Relaxed structures from a DFT study of these cases:
- Ag in place of one Al atom in the top plane of the Al-terminated γ-TiAl(110) surface; indices of the four-atom cell
- Ag in place of one Al atom 2.7 Å below the Al-terminated γ-TiAl(110) surface; indices of the four-atom cell
- Ag in place of one Al atom 5.5 Å below the Al-terminated γ-TiAl(110) surface; indices of the four-atom cell

They can include metastable forms, forms that only their symmetry keeps from distorting, and reference structures, such as a clean host or a free molecule. Many lattices were held, and may come from another functional. Learned potentials proposed many of the starting structures, and made any amorphous part.

A slab (30 Al and 24 Ti atoms), relaxed in rev-vdW-DF2 with the first 18 atoms held:
54
Lattice="8.5959 0 0 -2.7507 7.9604 0 0 0 24.7" pbc="T T F"
Al 4.298 0 5.5
Al -0.459 1.327 5.5
Al 3.381 2.654 5.5
Al -1.375 3.98 5.5
Al 2.464 5.307 5.5
Al -2.292 6.634 5.5
Ti 1.92 0.663 6.904
Ti 5.759 1.99 6.904
Ti 1.003 3.317 6.904
Ti 4.842 4.644 6.904
Ti 0.086 5.97 6.904
Ti 3.925 7.297 6.904
Al 4.298 0 8.307
Al -0.459 1.327 8.307
Al 3.381 2.654 8.307
Al -1.375 3.98 8.307
Al 2.464 5.307 8.307
Al -2.292 6.634 8.307
Ti 1.919 0.664 9.728
Ti 5.759 1.991 9.728
Ti 1.002 3.318 9.727
Ti 4.842 4.644 9.728
Ti 0.085 5.971 9.728
Ti 3.925 7.298 9.728
Al 4.296 0.002 11.115
Al -0.46 1.329 11.115
Al 3.379 2.656 11.115
Al -1.377 3.983 11.115
Al 2.463 5.309 11.115
Al -2.294 6.636 11.115
Ti 1.918 0.667 12.505
Ti 5.758 1.994 12.505
Ti 1.001 3.32 12.505
Ti 4.841 4.647 12.505
Ti 0.084 5.974 12.505
Ti 3.924 7.301 12.505
Al 4.296 0.005 13.922
Al -0.46 1.332 13.922
Al 3.379 2.659 13.922
Al -1.377 3.986 13.922
Al 2.462 5.312 13.922
Al -2.294 6.639 13.922
Ti 1.918 0.671 15.348
Ti 5.757 1.998 15.348
Ti 1.001 3.324 15.348
Ti 4.84 4.651 15.348
Ti 0.084 5.978 15.348
Ti 3.923 7.305 15.348
Al 4.295 0.009 16.66
Al -0.461 1.336 16.66
Al 3.379 2.662 16.66
Al -1.378 3.989 16.66
Al 2.462 5.316 16.66
Al -2.295 6.643 16.66

A slab (1 Ag, 29 Al and 24 Ti atoms), relaxed in rev-vdW-DF2 with the first 18 atoms held:
54
Lattice="8.5959 0 0 -2.7507 7.9604 0 0 0 24.7" pbc="T T F"
Al 4.298 0 5.5
Al -0.459 1.327 5.5
Al 3.381 2.654 5.5
Al -1.375 3.98 5.5
Al 2.464 5.307 5.5
Al -2.292 6.634 5.5
Ti 1.92 0.663 6.904
Ti 5.759 1.99 6.904
Ti 1.003 3.317 6.904
Ti 4.842 4.644 6.904
Ti 0.086 5.97 6.904
Ti 3.925 7.297 6.904
Al 4.298 0 8.307
Al -0.459 1.327 8.307
Al 3.381 2.654 8.307
Al -1.375 3.98 8.307
Al 2.464 5.307 8.307
Al -2.292 6.634 8.307
Ti 1.923 0.665 9.729
Ti 5.756 1.989 9.729
Ti 1.007 3.318 9.731
Ti 4.84 4.642 9.732
Ti 0.089 5.971 9.732
Ti 3.922 7.296 9.731
Al -0.458 1.326 11.113
Al 3.38 2.654 11.12
Al -1.375 3.981 11.116
Al 2.464 5.307 11.122
Al -2.292 6.632 11.116
Al 1.548 7.959 11.121
Ti 1.916 0.66 12.499
Ti 5.763 1.993 12.499
Ti 0.998 3.316 12.511
Ti 4.841 4.642 12.51
Ti 0.087 5.972 12.51
Ti 3.93 7.298 12.51
Al 4.295 0.005 13.918
Al -0.459 1.327 13.922
Al 3.384 2.648 13.918
Al -1.372 3.982 13.925
Al 2.464 5.307 13.913
Al 6.3 6.631 13.925
Ti 1.91 0.659 15.34
Ti 5.769 1.993 15.34
Ti 0.99 3.293 15.338
Ti 4.879 4.635 15.34
Ti 0.049 5.977 15.34
Ti 3.938 7.319 15.338
Al -0.459 1.326 16.656
Al 3.381 2.654 16.656
Al -1.341 3.989 16.671
Al 6.269 6.624 16.671
Al 1.547 7.958 16.656
Ag 2.464 5.306 16.769

A slab (1 Ag, 29 Al and 24 Ti atoms), relaxed in rev-vdW-DF2 with the first 18 atoms held:
54
Lattice="8.5959 0 0 -2.7507 7.9604 0 0 0 24.7" pbc="T T F"
Al 4.298 0 5.5
Al -0.459 1.327 5.5
Al 3.381 2.654 5.5
Al -1.375 3.98 5.5
Al 2.464 5.307 5.5
Al -2.292 6.634 5.5
Ti 1.92 0.663 6.904
Ti 5.759 1.99 6.904
Ti 1.003 3.317 6.904
Ti 4.842 4.644 6.904
Ti 0.086 5.97 6.904
Ti 3.925 7.297 6.904
Al 4.298 0 8.307
Al -0.459 1.327 8.307
Al 3.381 2.654 8.307
Al -1.375 3.98 8.307
Al 2.464 5.307 8.307
Al -2.292 6.634 8.307
Ti 1.924 0.664 9.732
Ti 5.752 1.987 9.728
Ti 1.01 3.32 9.728
Ti 4.838 4.643 9.732
Ti 0.092 5.971 9.73
Ti 3.919 7.296 9.73
Al 4.298 0.002 11.126
Al -0.457 1.324 11.106
Al 3.38 2.654 11.139
Al 7.218 3.984 11.105
Al 2.464 5.305 11.126
Al -2.293 6.634 11.109
Ti 1.887 0.638 12.496
Ti 5.812 1.994 12.492
Ti 0.948 3.315 12.492
Ti 4.873 4.671 12.495
Ti 0.08 5.971 12.511
Ti 3.93 7.298 12.511
Al 4.291 0.024 13.927
Al -0.448 1.327 13.938
Ag 3.38 2.654 13.892
Al 7.207 3.984 13.938
Al 2.47 5.285 13.927
Al -2.294 6.636 13.941
Ti 1.885 0.645 15.379
Ti 5.803 2 15.374
Ti 0.956 3.312 15.374
Ti 4.874 4.666 15.379
Ti 0.093 5.976 15.355
Ti 3.916 7.296 15.354
Al 3.379 2.657 16.642
Al 4.295 0.015 16.667
Al 8.131 1.319 16.693
Al -1.373 3.992 16.694
Al 2.464 5.298 16.667
Al 6.301 6.635 16.687

A slab (1 Ag, 29 Al and 24 Ti atoms), relaxed in rev-vdW-DF2 with the first 18 atoms held:
54
Lattice="8.5959 0 0 -2.7507 7.9604 0 0 0 24.7" pbc="T T F"
Al 4.298 0 5.5
Al -0.459 1.327 5.5
Al 3.381 2.654 5.5
Al -1.375 3.98 5.5
Al 2.464 5.307 5.5
Al -2.292 6.634 5.5
Ti 1.92 0.663 6.904
Ti 5.759 1.99 6.904
Ti 1.003 3.317 6.904
Ti 4.842 4.644 6.904
Ti 0.086 5.97 6.904
Ti 3.925 7.297 6.904
Al 4.298 0 8.307
Al -0.459 1.327 8.307
Al 3.381 2.654 8.307
Al -1.375 3.98 8.307
Al 2.464 5.307 8.307
Al -2.292 6.634 8.307
Ti 1.892 0.638 9.721
Ti 5.81 1.991 9.722
Ti 0.951 3.316 9.722
Ti 4.869 4.67 9.721
Ti 0.086 5.971 9.738
Ti 3.925 7.297 9.738
Al 4.292 0.023 11.121
Al -0.445 1.325 11.122
Ag 3.38 2.654 11.118
Al 7.207 3.984 11.121
Al 2.469 5.285 11.121
Al -2.293 6.635 11.122
Ti 1.889 0.637 12.52
Ti 5.812 1.994 12.523
Ti 0.948 3.317 12.523
Ti 4.871 4.673 12.52
Ti 0.083 5.972 12.509
Ti 3.927 7.299 12.509
Al 4.297 0.005 13.927
Al -0.457 1.324 13.946
Al 3.379 2.656 13.908
Al -1.378 3.986 13.946
Al 2.462 5.308 13.927
Al -2.293 6.635 13.944
Ti 1.92 0.666 15.347
Ti 4.84 4.642 15.346
Ti 5.75 1.988 15.352
Ti 1.011 3.321 15.354
Ti 0.091 5.971 15.355
Ti 3.919 7.298 15.354
Al 4.296 0.001 16.662
Al 8.134 1.327 16.669
Al 3.381 2.654 16.659
Al -1.375 3.98 16.669
Al 2.465 5.306 16.663
Al 6.302 6.633 16.669
